Relaxed structures: P4/mmm FePt(100) on P4/nmm ZrSiSe(001)

4 cells of FePt(100) on 3 of ZrSiSe(001), with [001] along [100]; the film is strained by −0.7% and −2.7% in the plane and +1.9% along its normal. The learned potential PET-MAD placed the film on the substrate, for up to three pairs of terminations. DFT then relaxed up to 6 Å on each side of the interface, with the rest of the substrate held and the rest of the film rigid, and the same atoms of each slab alone.

The interface (20 Fe, 20 Pt, 12 Se, 12 Si and 12 Zr atoms), relaxed in r2SCAN+rVV10:
76
Lattice="3.6095 0 0 0 10.8286 0 0 0 43.2" pbc="T T F"
Se 1.802 0.002 6.95
Se 1.802 3.612 6.95
Se 1.802 7.221 6.95
Zr 3.607 1.806 8.079
Zr 3.607 5.416 8.079
Zr 3.607 9.025 8.079
Si 3.607 0.001 10.224
Si 1.801 1.804 10.224
Si 3.607 3.61 10.224
Si 1.801 5.413 10.224
Si 3.607 7.22 10.224
Si 1.801 9.023 10.224
Zr 1.805 0 12.376
Zr 1.805 3.61 12.376
Zr 1.805 7.219 12.376
Se 0 1.805 13.41
Se 0 5.414 13.41
Se 0 9.024 13.41
Se 1.805 0 15.573
Se 1.805 3.61 15.573
Se 1.805 7.219 15.573
Zr 0 1.805 16.608
Zr 0 5.414 16.608
Zr 0 9.024 16.608
Si 0 0 18.747
Si 1.805 1.809 18.759
Si 0 3.612 18.772
Si 1.805 5.415 18.778
Si 0 7.217 18.773
Si 1.805 9.02 18.76
Zr 1.805 0 20.866
Zr 1.805 3.599 20.899
Zr 1.805 7.229 20.9
Se 0 1.763 21.998
Se 0 9.068 22
Se 0 5.413 22.088
Fe 1.804 1.354 23.859
Fe 1.804 9.492 23.862
Fe 1.804 4.13 24.057
Fe 1.804 6.716 24.061
Pt 3.609 0.008 25.286
Pt 3.609 2.719 25.325
Pt 3.609 8.126 25.326
Pt 3.609 5.422 25.43
Fe 1.804 1.345 26.701
Fe 1.804 9.501 26.701
Fe 1.804 4.046 26.76
Fe 1.804 6.798 26.76
Pt 3.609 0.008 28.111
Pt 3.609 2.704 28.128
Pt 3.609 8.142 28.129
Pt 3.609 5.423 28.163
Fe 1.804 1.362 29.499
Fe 1.804 4.069 29.499
Fe 1.804 6.776 29.499
Fe 1.804 9.483 29.499
Pt 3.609 0.008 30.888
Pt 3.609 2.716 30.888
Pt 3.609 5.423 30.888
Pt 3.609 8.13 30.888
Fe 1.804 1.362 32.278
Fe 1.804 4.069 32.278
Fe 1.804 6.776 32.278
Fe 1.804 9.483 32.278
Pt 3.609 0.008 33.667
Pt 3.609 2.716 33.667
Pt 3.609 5.423 33.667
Pt 3.609 8.13 33.667
Fe 1.804 1.362 35.056
Fe 1.804 4.069 35.056
Fe 1.804 6.776 35.056
Fe 1.804 9.483 35.056
Pt 3.609 0.008 36.445
Pt 3.609 2.716 36.445
Pt 3.609 5.423 36.445
Pt 3.609 8.13 36.445

The strained slab of P4/mmm FePt(100) alone (20 Fe and 20 Pt atoms), relaxed in r2SCAN+rVV10:
40
Lattice="3.6095 0 0 0 10.8286 0 0 0 25.6" pbc="T T F"
Fe 1.802 1.359 6.76
Fe 1.802 4.066 6.76
Fe 1.802 6.773 6.76
Fe 1.802 9.48 6.76
Pt 3.607 0.006 7.9
Pt 3.607 2.713 7.9
Pt 3.607 5.42 7.9
Pt 3.607 8.127 7.9
Fe 1.803 1.36 9.296
Fe 1.803 4.067 9.296
Fe 1.803 6.774 9.296
Fe 1.803 9.481 9.296
Pt 3.608 0.007 10.719
Pt 3.608 2.714 10.719
Pt 3.608 5.421 10.719
Pt 3.608 8.129 10.719
Fe 1.804 1.361 12.105
Fe 1.804 4.069 12.105
Fe 1.804 6.776 12.105
Fe 1.804 9.483 12.105
Pt 3.608 0.008 13.495
Pt 3.608 2.715 13.495
Pt 3.608 5.422 13.495
Pt 3.608 8.129 13.495
Fe 1.804 1.361 14.884
Fe 1.804 4.069 14.884
Fe 1.804 6.776 14.884
Fe 1.804 9.483 14.884
Pt 3.608 0.008 16.273
Pt 3.608 2.715 16.273
Pt 3.608 5.422 16.273
Pt 3.608 8.129 16.273
Fe 1.804 1.361 17.662
Fe 1.804 4.069 17.662
Fe 1.804 6.776 17.662
Fe 1.804 9.483 17.662
Pt 3.608 0.008 19.052
Pt 3.608 2.715 19.052
Pt 3.608 5.422 19.052
Pt 3.608 8.129 19.052

The interface (20 Fe, 20 Pt, 12 Se, 12 Si and 12 Zr atoms), relaxed in r2SCAN+rVV10:
76
Lattice="3.6095 0 0 0 10.8286 0 0 0 43.2" pbc="T T F"
Se 1.802 0.002 6.909
Se 1.802 3.612 6.909
Se 1.802 7.221 6.909
Zr 3.607 1.806 8.038
Zr 3.607 5.416 8.038
Zr 3.607 9.025 8.038
Si 3.607 0.001 10.183
Si 1.801 1.804 10.183
Si 3.607 3.61 10.183
Si 1.801 5.413 10.183
Si 3.607 7.22 10.183
Si 1.801 9.023 10.183
Zr 1.805 0 12.335
Zr 1.805 3.61 12.335
Zr 1.805 7.219 12.335
Se 0 1.805 13.369
Se 0 5.414 13.369
Se 0 9.024 13.369
Se 1.805 0 15.532
Se 1.805 3.61 15.532
Se 1.805 7.219 15.532
Zr 0 1.805 16.566
Zr 0 5.414 16.566
Zr 0 9.024 16.566
Si 0.001 0 18.711
Si 1.805 1.809 18.72
Si 0 3.612 18.729
Si 1.804 5.414 18.732
Si 0 7.217 18.727
Si 1.805 9.02 18.719
Zr 1.808 -0.001 20.848
Zr 1.805 3.613 20.871
Zr 1.805 7.217 20.867
Se 0.002 1.77 21.902
Se 0.003 9.054 21.898
Se 3.604 5.42 21.973
Pt 1.83 1.344 23.85
Pt 1.829 9.423 23.846
Pt 1.831 4.04 23.879
Pt 1.831 6.722 23.88
Fe 0.024 10.798 25.145
Fe 0.025 2.725 25.204
Fe 0.025 8.043 25.196
Fe 0.027 5.377 25.277
Pt 1.828 1.32 26.62
Pt 1.828 9.445 26.616
Pt 1.83 4.024 26.67
Pt 1.83 6.741 26.667
Fe 0.025 2.659 28.038
Fe 0.025 5.382 28.048
Fe 0.025 8.111 28.036
Fe 0.025 10.795 28.021
Pt 1.83 1.323 29.401
Pt 1.83 4.03 29.401
Pt 1.83 6.737 29.401
Pt 1.83 9.444 29.401
Fe 0.025 2.676 30.79
Fe 0.025 5.383 30.79
Fe 0.025 8.091 30.79
Fe 0.025 10.798 30.79
Pt 1.83 1.323 32.179
Pt 1.83 4.03 32.179
Pt 1.83 6.737 32.179
Pt 1.83 9.444 32.179
Fe 0.025 2.676 33.568
Fe 0.025 5.383 33.568
Fe 0.025 8.091 33.568
Fe 0.025 10.798 33.568
Pt 1.83 1.323 34.958
Pt 1.83 4.03 34.958
Pt 1.83 6.737 34.958
Pt 1.83 9.444 34.958
Fe 0.025 2.676 36.347
Fe 0.025 5.383 36.347
Fe 0.025 8.091 36.347
Fe 0.025 10.798 36.347

The strained slab of P4/mmm FePt(100) alone (20 Fe and 20 Pt atoms), relaxed in r2SCAN+rVV10:
40
Lattice="3.6095 0 0 0 10.8286 0 0 0 25.6" pbc="T T F"
Pt 1.832 1.327 6.609
Pt 1.832 4.035 6.609
Pt 1.832 6.742 6.609
Pt 1.832 9.449 6.609
Fe 0.027 2.681 7.874
Fe 0.027 5.388 7.874
Fe 0.027 8.095 7.874
Fe 0.027 10.802 7.874
Pt 1.832 1.327 9.35
Pt 1.832 4.034 9.349
Pt 1.832 6.741 9.35
Pt 1.832 9.448 9.349
Fe 0.027 2.68 10.738
Fe 0.027 5.388 10.738
Fe 0.027 8.095 10.738
Fe 0.027 10.802 10.738
Pt 1.832 1.327 12.105
Pt 1.832 4.034 12.105
Pt 1.832 6.741 12.105
Pt 1.832 9.448 12.105
Fe 0.027 2.68 13.495
Fe 0.027 5.388 13.495
Fe 0.027 8.095 13.495
Fe 0.027 10.802 13.495
Pt 1.832 1.327 14.884
Pt 1.832 4.034 14.884
Pt 1.832 6.741 14.884
Pt 1.832 9.448 14.884
Fe 0.027 2.68 16.273
Fe 0.027 5.388 16.273
Fe 0.027 8.095 16.273
Fe 0.027 10.802 16.273
Pt 1.832 1.327 17.662
Pt 1.832 4.034 17.662
Pt 1.832 6.741 17.662
Pt 1.832 9.448 17.662
Fe 0.027 2.68 19.052
Fe 0.027 5.388 19.052
Fe 0.027 8.095 19.052
Fe 0.027 10.802 19.052
